Relaxed structures from a DFT study of the coincidence interface of Cu(111) with O-terminated α-Al2O3(0001)

They can include metastable forms and reference structures, such as a clean host or a free molecule. Learned potentials proposed many of the starting structures, and made any amorphous part.

A periodic cell (Al80Cu90O132), relaxed in r2SCAN with the first 33 atoms held:
302
Lattice="8.8491 2.1896 0.0018 -6.3208 6.5688 0.0004 -3.1549 -6.1962 37.5001" pbc="T T T"
Cu 1.896 1.819 0.539
Cu 5.597 3.849 0.83
Cu -1.712 4.009 0.828
Cu 4.332 6.357 0.83
Cu -0.699 1.779 1.032
Cu 3.159 4.088 1.033
Cu -3.091 6.161 1.033
Cu 4.365 1.783 1.133
Cu 6.912 1.786 1.132
Cu 0.694 3.976 1.133
Cu -0.582 6.179 1.132
Cu -5.691 6.269 1.133
Cu 1.888 6.251 1.132
Al -3.761 -3.631 35.736
Al 0.641 -2.569 35.737
Al -6.961 -0.343 35.736
Al -2.518 0.739 35.753
Al -1.896 -1.79 35.962
Al 2.539 -0.721 35.982
Al -5.019 1.465 35.962
Al -0.639 2.542 35.962
O -2.81 -4.739 36.94
O 1.632 -3.632 36.942
O -0.795 -2.837 36.942
O -3.335 -2.24 36.941
O -1.511 -0.335 36.881
O -3.951 0.405 36.881
O -6.475 1.035 36.941
O 0.472 1.521 36.943
O -2.09 2.148 36.881
O -5.155 -3.862 37.023
O -6.063 -1.434 37.023
O 1.137 -1.245 37.024
Cu -3.16 3.28 2.875
Cu 0.627 1.133 3.056
Cu 3.127 1.064 3.057
Cu 5.676 1.079 3.143
Cu -0.652 3.285 3.064
Cu 1.936 3.263 3.057
Cu 4.44 3.295 3.064
Cu 6.924 3.296 3.072
Cu -4.418 5.449 3.064
Cu -1.895 5.436 3.07
Cu 0.649 5.463 3.144
Cu 3.189 5.486 3.07
Cu 1.894 7.676 3.144
Cu -0.637 0.384 5.148
Cu 1.88 0.356 5.115
Cu 3.174 2.538 5.115
Cu -1.907 2.569 5.11
Cu 0.637 2.567 5.115
Cu -3.17 4.72 5.109
Cu 1.92 4.733 5.148
Cu 4.448 4.74 5.109
Cu -1.913 6.913 5.148
Cu 5.696 2.555 5.154
Cu -5.687 4.733 5.154
Cu -0.638 4.743 5.154
Cu 0.633 6.93 5.189
Cu 0.63 -0.38 7.191
Cu -3.143 1.827 7.201
Cu -0.629 1.84 7.187
Cu 1.897 1.821 7.16
Cu 4.438 1.823 7.191
Cu 6.969 1.829 7.22
Cu -4.426 3.993 7.201
Cu -1.909 4.022 7.203
Cu 0.625 4.02 7.192
Cu 3.177 4 7.187
Cu -3.176 6.192 7.186
Cu -0.644 6.209 7.221
Cu 1.897 6.184 7.221
Cu 0.646 1.067 9.214
Cu 3.177 1.115 9.212
Cu 1.869 3.283 9.214
Cu -0.618 -1.132 9.275
Cu -1.861 1.09 9.284
Cu 5.715 1.12 9.276
Cu -3.159 3.281 9.284
Cu -0.654 3.296 9.263
Cu 4.45 3.294 9.262
Cu -4.423 5.442 9.261
Cu 3.143 5.442 9.285
Cu -1.909 5.501 9.284
Cu 0.598 5.478 9.278
Cu 2.021 0.363 11.243
Cu 0.573 2.442 11.247
Cu 3.094 2.655 11.244
Cu -0.53 0.251 11.321
Cu 4.473 0.508 11.32
Cu -1.909 2.503 11.348
Cu -4.461 2.589 11.345
Cu 1.752 4.708 11.324
Cu -3.105 4.755 11.346
Cu -3.137 0.423 11.368
Cu 6.956 0.363 11.38
Cu -5.647 4.691 11.369
Cu -0.691 4.734 11.371
Cu -0.479 -1.322 13.43
Cu 3.884 -0.423 13.402
Cu -1.036 1.242 13.402
Cu 5.828 1.341 13.432
Cu -3.494 1.852 13.423
Cu -1.736 3.713 13.425
Cu -4.228 4.308 13.423
Cu 2.864 4.68 13.403
Cu 0.364 5.47 13.433
Cu 1.293 0.354 13.464
Cu 3.498 2.046 13.464
Cu 0.932 3.1 13.462
O 1.136 -1.14 14.823
O -1.556 -0.398 14.803
O 5.569 -0.05 14.806
O -3.982 0.463 14.823
O 2.852 0.671 14.799
O 0.427 1.596 14.8
O -2.025 2.172 14.837
O -4.684 2.879 14.836
O 2.44 3.233 14.8
O -7.144 3.757 14.804
O -0.284 3.987 14.822
O -2.743 4.827 14.839
Al -2.51 0.735 15.824
Al 1.907 1.833 15.82
Al -5.685 4.017 15.825
Al -1.256 5.126 15.826
Al -1.886 -1.816 16.043
Al 2.53 -0.728 16.054
Al -5.036 1.464 16.053
Al -0.623 2.574 16.054
O -0.357 -1.533 17.044
O -2.896 -0.634 17.044
O 4.066 -0.433 17.042
O 1.521 0.464 17.038
O -1.136 1.096 17.04
O -3.511 1.752 17.048
O 3.285 2.184 17.038
O -6.06 2.647 17.041
O 0.913 2.852 17.038
O -1.634 3.751 17.05
O -4.305 4.377 17.049
O 0.123 5.476 17.046
Al 0.009 0.007 17.924
Al 4.437 1.103 17.926
Al -3.15 3.293 17.928
Al 1.274 4.389 17.927
Al -2.518 0.739 18.389
Al 1.907 1.833 18.388
Al -5.678 4.023 18.389
Al -1.254 5.118 18.39
O 0.987 -1.004 19.255
O -1.355 -0.33 19.256
O 5.411 0.09 19.258
O -4.025 0.266 19.255
O 3.068 0.764 19.255
O 0.4 1.362 19.255
O -2.173 2.279 19.257
O -4.516 2.954 19.257
O 2.251 3.374 19.256
O -7.185 3.55 19.256
O -0.091 4.049 19.257
O -2.761 4.646 19.259
Al -1.886 -1.816 20.149
Al -5.047 1.468 20.15
Al 2.539 -0.721 20.151
Al -0.621 2.563 20.151
Al 0.011 0.009 20.578
Al 4.435 1.104 20.58
Al -3.15 3.293 20.58
Al 1.275 4.388 20.58
O 2.146 -2.075 21.468
O -0.517 -1.479 21.465
O 6.571 -0.98 21.467
O -2.862 -0.799 21.465
O 3.907 -0.384 21.467
O 1.562 0.296 21.467
O -1.013 1.21 21.467
O -3.678 1.805 21.466
O 3.411 2.304 21.467
O -6.023 2.485 21.465
O 0.747 2.901 21.467
O -1.598 3.58 21.467
Al 0.642 -2.546 22.362
Al 5.067 -1.451 22.363
Al -2.518 0.739 22.362
Al 1.907 1.833 22.364
Al -1.886 -1.816 22.79
Al 2.539 -0.721 22.792
Al -5.046 1.468 22.79
Al -0.622 2.563 22.792
O -0.725 -2.885 23.676
O -3.392 -2.286 23.677
O 3.699 -1.79 23.678
O 1.032 -1.191 23.678
O -1.54 -0.276 23.677
O -3.886 0.399 23.677
O 2.885 0.819 23.678
O -6.552 0.998 23.677
O 0.539 1.494 23.678
O -2.128 2.093 23.678
O -4.7 3.008 23.677
O -0.276 4.103 23.679
Al -4.414 -1.086 24.573
Al 0.01 0.009 24.575
Al -7.574 2.198 24.573
Al -3.15 3.293 24.575
Al 0.643 -2.546 25.002
Al 5.067 -1.451 25.003
Al -2.518 0.739 25.002
Al 1.907 1.834 25.004
O -2.23 -3.354 25.888
O 2.194 -2.259 25.89
O -0.381 -1.345 25.89
O -3.046 -0.748 25.888
O 4.043 -0.25 25.89
O -5.391 -0.07 25.888
O 1.379 0.346 25.89
O -0.966 1.025 25.89
O -3.542 1.939 25.89
O -6.206 2.536 25.888
O 0.883 3.034 25.89
O -1.781 3.631 25.89
Al -1.886 -1.816 26.784
Al 2.539 -0.721 26.786
Al -5.046 1.469 26.784
Al -0.622 2.563 26.786
Al -4.414 -1.086 27.213
Al 0.011 0.009 27.215
Al -7.575 2.199 27.214
Al -3.15 3.293 27.215
O -0.907 -2.831 28.1
O -3.254 -2.155 28.099
O 3.517 -1.736 28.101
O 1.171 -1.061 28.101
O -1.496 -0.461 28.101
O -4.068 0.454 28.099
O 2.929 0.633 28.101
O -6.414 1.129 28.099
O 0.356 1.548 28.101
O -1.99 2.224 28.101
O -4.656 2.823 28.101
O -0.232 3.918 28.102
Al 0.643 -2.546 28.998
Al 5.067 -1.45 28.998
Al -2.518 0.739 28.998
Al 1.906 1.833 28.998
Al -1.885 -1.815 29.424
Al 2.539 -0.721 29.426
Al -5.046 1.468 29.424
Al -0.622 2.564 29.426
O 0.251 -3.899 30.312
O -2.414 -3.302 30.31
O 4.674 -2.803 30.313
O -4.76 -2.625 30.312
O 2.011 -2.207 30.314
O -0.332 -1.529 30.313
O -2.909 -0.616 30.312
O -5.574 -0.02 30.312
O 1.516 0.479 30.314
O -7.919 0.66 30.31
O -1.149 1.077 30.312
O -3.495 1.755 30.312
Al -1.254 -4.37 31.205
Al 3.169 -3.275 31.21
Al -4.413 -1.087 31.208
Al 0.011 0.01 31.21
Al -3.783 -3.642 31.637
Al 0.642 -2.543 31.639
Al -6.94 -0.357 31.637
Al -2.518 0.739 31.638
O -2.619 -4.711 32.518
O 1.803 -3.609 32.523
O -0.866 -3.018 32.52
O -3.441 -2.103 32.521
O 3.559 -1.92 32.531
O -5.782 -1.427 32.529
O 0.99 -1.005 32.531
O -1.352 -0.333 32.514
O -4.029 0.265 32.515
O -6.597 1.186 32.519
O 0.405 1.36 32.523
O -2.173 2.284 32.515
Al -1.887 -1.813 33.397
Al 2.539 -0.721 33.41
Al -5.044 1.469 33.398
Al -0.623 2.561 33.398
Al -1.254 -4.37 33.854
Al 3.174 -3.278 33.865
Al -4.414 -1.082 33.863
Al 0.007 0.007 33.865
O 0.299 -4.071 34.736
O -2.289 -3.176 34.736
O 4.727 -2.954 34.734
O -0.489 -1.499 34.734
O -2.852 -0.779 34.707
O -5.47 0.101 34.734
O -8.091 0.704 34.734
O -1.037 1.208 34.708
O -3.665 1.787 34.708
O -4.93 -2.573 34.762
O 2.141 -2.085 34.764
O 1.557 0.306 34.764

A slab (Al80Cu91O132, net moment 3.1 μB), relaxed in r2SCAN with the first 33 atoms held:
303
Lattice="8.8491 2.1896 0 -6.3208 6.5688 0 0 0 49.139" pbc="T T F"
Al 1.877 1.832 27.479
Al 6.321 2.914 27.495
Al -1.243 5.113 27.479
Al 3.158 6.175 27.479
Al -0.649 2.527 27.704
Al 3.82 3.639 27.704
Al -3.793 5.833 27.724
Al 0.622 6.954 27.704
O 7.327 1.839 28.622
O 4.887 2.579 28.622
O 6.748 4.323 28.622
O 0.461 1.505 28.684
O 2.363 3.21 28.684
O -0.293 4.004 28.684
O 4.15 5.112 28.684
O 1.723 5.907 28.684
O -0.818 6.503 28.684
O 2.775 0.741 28.766
O -2.637 4.881 28.766
O 3.654 7.499 28.766
Cu 1.264 4.373 29.785
Cu -3.884 4.214 30.074
Cu -2.345 6.564 30.074
Cu -5.149 6.722 30.074
Cu 2.597 2.146 30.278
Cu -1.332 4.333 30.278
Cu 2.527 6.642 30.278
Cu 5.106 2.165 30.378
Cu 7.577 2.236 30.378
Cu -0.002 2.254 30.379
Cu 3.733 4.337 30.379
Cu 6.279 4.34 30.378
Cu 0.062 6.53 30.379
O -0.523 4.603 5.996
O -0.81 5.936 6.031
O 3.458 4.642 6.393
O -4.576 5.052 6.438
O -1.33 2.003 6.49
O 1.577 6.526 6.542
O 2.707 0.716 6.62
O 0.153 1.658 6.59
O 4.939 2.7 6.593
O 2.315 3.728 6.582
O -3.186 4.571 6.577
O 1.297 7.988 6.63
Al 1.874 2.101 7.272
Al 6.524 2.742 7.26
Al -1.597 5.038 7.419
Al 3.179 6.142 7.466
Al 3.961 3.567 7.832
Al -3.913 6.006 7.882
Al -0.626 2.438 8.115
Al 0.687 6.893 8.089
O 5.905 1.519 8.741
O 3.249 2.174 8.738
O 0.93 2.892 8.75
O -1.673 3.731 8.711
O 0.073 5.389 8.716
O -2.276 6.132 8.708
O 7.676 3.147 8.829
O 5.403 3.983 8.781
O 2.811 4.844 8.802
O 4.524 6.574 8.817
O 1.416 0.489 8.862
O 2.221 7.197 8.883
Al 4.395 1.1 9.642
Al 1.303 4.393 9.674
Al 5.663 5.489 9.684
Al 2.528 8.724 9.777
Al 1.888 1.814 10.072
Al 6.302 2.926 10.078
Al -1.251 5.109 10.09
Al 3.185 6.194 10.13
O 0.388 1.361 11.016
O 7.458 1.852 11.021
O -2.171 2.275 10.983
O 4.804 2.445 10.964
O 2.239 3.353 10.983
O -0.106 4.028 10.963
O -2.758 4.645 10.971
O 4.331 5.131 11.02
O 1.648 5.727 10.996
O -0.915 6.647 10.955
O -3.263 7.316 10.97
O 3.497 7.727 11.059
Al -0.634 2.554 11.901
Al 3.789 3.639 11.888
Al -3.786 5.837 11.897
Al 0.626 6.929 11.9
Al 1.265 4.372 12.316
Al 5.691 5.464 12.324
Al -1.898 7.662 12.302
Al 2.526 8.756 12.359
O -1.028 1.201 13.219
O 3.399 2.289 13.194
O 0.735 2.892 13.206
O -1.608 3.57 13.201
O 5.163 3.974 13.202
O -4.175 4.48 13.211
O 2.816 4.66 13.202
O 0.234 5.572 13.195
O -2.419 6.174 13.192
O -4.763 6.855 13.217
O 1.994 7.263 13.221
O -0.352 7.942 13.2
Al 1.898 1.825 14.107
Al 6.316 2.91 14.108
Al -1.266 5.106 14.104
Al 3.164 6.197 14.107
Al -0.634 2.55 14.54
Al 3.794 3.644 14.531
Al -3.792 5.836 14.537
Al 0.632 6.926 14.538
O 2.877 0.807 15.416
O 0.529 1.481 15.418
O 7.297 1.9 15.417
O 4.951 2.574 15.415
O 2.287 3.175 15.414
O -0.286 4.092 15.416
O 6.707 4.27 15.418
O -2.631 4.765 15.415
O 4.139 5.184 15.415
O 1.792 5.856 15.417
O -0.876 6.459 15.414
O 3.549 7.553 15.418
Al 1.264 4.373 16.318
Al 5.688 5.47 16.318
Al -1.896 7.659 16.319
Al 2.528 8.753 16.319
Al 1.897 1.819 16.747
Al 6.32 2.916 16.748
Al -1.264 5.104 16.747
Al 3.159 6.198 16.747
O 3.449 2.107 17.628
O 0.871 3.021 17.627
O 7.873 3.202 17.628
O -1.792 3.616 17.627
O 5.295 4.116 17.628
O 2.633 4.71 17.628
O 0.288 5.391 17.627
O -2.289 6.305 17.627
O 4.713 6.486 17.627
O -4.952 6.9 17.628
O 2.135 7.4 17.628
O -0.528 7.995 17.627
Al -0.632 2.55 18.529
Al 3.792 3.644 18.53
Al -3.792 5.834 18.529
Al 0.632 6.929 18.53
Al 1.264 4.374 18.959
Al 5.688 5.469 18.959
Al -1.897 7.659 18.959
Al 2.528 8.753 18.959
O 0.347 1.535 19.838
O -2 2.209 19.838
O 4.771 2.63 19.839
O 2.425 3.303 19.839
O -0.244 3.904 19.839
O -2.814 4.82 19.838
O 4.181 4.999 19.839
O -5.16 5.493 19.839
O 1.611 5.915 19.839
O -0.736 6.588 19.838
O -3.404 7.188 19.839
O 1.021 8.283 19.839
Al 1.896 1.819 20.741
Al 6.321 2.914 20.741
Al -1.264 5.105 20.741
Al 3.161 6.198 20.741
Al -0.633 2.55 21.17
Al 3.792 3.643 21.17
Al -3.793 5.834 21.169
Al 0.633 6.929 21.17
O 5.928 1.56 22.049
O 0.92 2.836 22.049
O 7.69 3.251 22.049
O 5.344 3.932 22.049
O 2.768 4.845 22.049
O 0.104 5.441 22.049
O 1.504 0.465 22.051
O 3.264 2.154 22.051
O -1.658 3.751 22.05
O -2.241 6.12 22.051
O 4.529 6.536 22.051
O 2.186 7.216 22.051
Al 1.264 4.374 22.95
Al 5.687 5.469 22.954
Al -1.896 7.657 22.954
Al 2.529 8.754 22.954
Al 1.898 1.819 23.382
Al 6.321 2.914 23.381
Al -1.266 5.102 23.382
Al 3.16 6.201 23.382
O 0.394 1.346 24.261
O -2.183 2.271 24.252
O 4.809 2.44 24.252
O 2.242 3.362 24.257
O -0.101 4.032 24.257
O -2.773 4.635 24.268
O 4.321 5.134 24.261
O -5.34 5.55 24.268
O 1.651 5.727 24.257
O -0.923 6.641 24.261
O -3.264 7.316 24.268
O 1.166 8.41 24.252
Al -0.634 2.547 25.14
Al 3.795 3.644 25.14
Al 0.631 6.93 25.14
Al -3.793 5.833 25.153
Al 1.264 4.374 25.599
Al 5.692 5.466 25.609
Al -1.896 7.662 25.609
Al 2.525 8.751 25.609
O -1.048 1.194 26.445
O 5.173 3.961 26.445
O -0.333 7.966 26.445
O 3.367 2.277 26.471
O 0.747 2.879 26.474
O -1.603 3.601 26.471
O -4.192 4.47 26.501
O 2.817 4.673 26.474
O 0.228 5.568 26.474
O -2.412 6.169 26.501
O -4.774 6.86 26.501
O 2.029 7.243 26.471
Cu -3.793 5.833 32.119
Cu 1.27 1.436 32.312
Cu 3.795 1.421 32.317
Cu 2.495 3.618 32.307
Cu -2.559 3.658 32.317
Cu -0.006 3.684 32.308
Cu -1.283 5.836 32.311
Cu 1.302 5.817 32.307
Cu 3.804 5.847 32.312
Cu 2.555 8.042 32.317
Cu -1.267 1.471 32.39
Cu 5.042 3.632 32.39
Cu 0.016 8.016 32.39
Cu 0.001 0.723 34.401
Cu 2.52 0.705 34.353
Cu -1.273 2.936 34.399
Cu 1.248 2.911 34.372
Cu 3.776 2.896 34.399
Cu 6.32 2.913 34.432
Cu -2.541 5.119 34.353
Cu 0.005 5.117 34.372
Cu 2.537 5.091 34.372
Cu 5.056 5.105 34.401
Cu -1.267 7.291 34.401
Cu 1.286 7.288 34.399
Cu 3.812 7.295 34.354
Cu 2.517 2.176 36.442
Cu -3.789 4.377 36.445
Cu -1.267 4.386 36.442
Cu 1.263 4.373 36.44
Cu -5.056 6.557 36.445
Cu -2.535 6.564 36.445
Cu 2.539 6.558 36.442
Cu -0.005 2.186 36.453
Cu 5.051 2.182 36.466
Cu 7.588 2.18 36.466
Cu 3.791 4.368 36.453
Cu 6.321 4.378 36.466
Cu 0.003 6.565 36.453
Cu -1.265 1.453 38.519
Cu 1.26 1.451 38.51
Cu 3.787 1.453 38.513
Cu -2.527 3.647 38.513
Cu -0.003 3.646 38.506
Cu 2.525 3.64 38.506
Cu 5.056 3.644 38.519
Cu -3.794 5.833 38.511
Cu -1.266 5.837 38.51
Cu 1.267 5.833 38.506
Cu 3.795 5.831 38.51
Cu -0.002 8.022 38.519
Cu 2.53 8.018 38.513
Cu -0.001 0.722 40.572
Cu 2.526 0.723 40.57
Cu -1.264 2.914 40.571
Cu 1.262 2.913 40.566
Cu 3.79 2.914 40.571
Cu 6.32 2.913 40.575
Cu -2.529 5.104 40.57
Cu -0.001 5.104 40.566
Cu 2.528 5.102 40.566
Cu 5.057 5.104 40.572
Cu -1.267 7.293 40.572
Cu 1.263 7.291 40.571
Cu 3.792 7.291 40.57
Cu -0.001 2.182 42.611
Cu 2.526 2.184 42.611
Cu 5.055 2.184 42.615
Cu 7.583 2.182 42.615
Cu -3.792 4.373 42.613
Cu -1.265 4.374 42.611
Cu 1.263 4.373 42.608
Cu 3.792 4.373 42.611
Cu 6.321 4.373 42.615
Cu -5.059 6.561 42.613
Cu -2.53 6.564 42.613
Cu -0.002 6.563 42.611
Cu 2.527 6.562 42.611
